Relaxed structures: P-3m1 HfSe2(0001) on Pmn21 Ag3PS4(010)

4 cells of HfSe2(0001) on 1 of Ag3PS4(010), with [1-100] along [001]; the film is strained by +0.6% and −0.2% in the plane and +0.1% along its normal. The learned potential PET-MAD placed the film on the substrate, for up to three pairs of terminations. DFT then relaxed up to 6 Å on each side of the interface, with the rest of the substrate held and the rest of the film rigid, and the same atoms of each slab alone.

The strained slab of P-3m1 HfSe2(0001) alone (16 Hf and 32 Se atoms), relaxed in r2SCAN+rVV10:
48
Lattice="6.4887 0 0 0 7.5571 0 0 0 35.84" pbc="T T F"
Se 3.473 0.008 7.064
Se 0.229 1.897 7.063
Se 3.473 3.787 7.063
Se 0.229 5.676 7.063
Hf 1.304 0.007 8.618
Hf 4.548 1.897 8.618
Hf 1.304 3.786 8.618
Hf 4.548 5.675 8.619
Se 5.625 0.008 10.173
Se 2.38 1.898 10.172
Se 5.625 3.787 10.172
Se 2.38 5.676 10.173
Se 3.463 0.004 13.276
Se 0.219 1.893 13.276
Se 3.463 3.782 13.276
Se 0.219 5.671 13.276
Hf 1.3 0.006 14.829
Hf 4.544 1.895 14.829
Hf 1.3 3.784 14.829
Hf 4.544 5.674 14.829
Se 5.619 0.006 16.381
Se 2.375 1.895 16.381
Se 5.619 3.784 16.381
Se 2.375 5.674 16.381
Se 3.463 0.004 19.471
Se 0.219 1.893 19.471
Se 3.463 3.782 19.471
Se 0.219 5.671 19.471
Hf 1.3 0.006 21.024
Hf 4.544 1.895 21.024
Hf 1.3 3.784 21.024
Hf 4.544 5.674 21.024
Se 5.619 0.006 22.576
Se 2.375 1.895 22.576
Se 5.619 3.784 22.576
Se 2.375 5.674 22.576
Se 3.447 0.008 25.671
Se 0.203 1.898 25.671
Se 3.447 3.787 25.671
Se 0.203 5.676 25.671
Hf 1.282 0.003 27.22
Hf 4.527 1.892 27.22
Hf 1.282 3.781 27.22
Hf 4.527 5.671 27.22
Se 5.602 0.009 28.77
Se 2.358 1.898 28.77
Se 5.602 3.788 28.77
Se 2.358 5.677 28.77
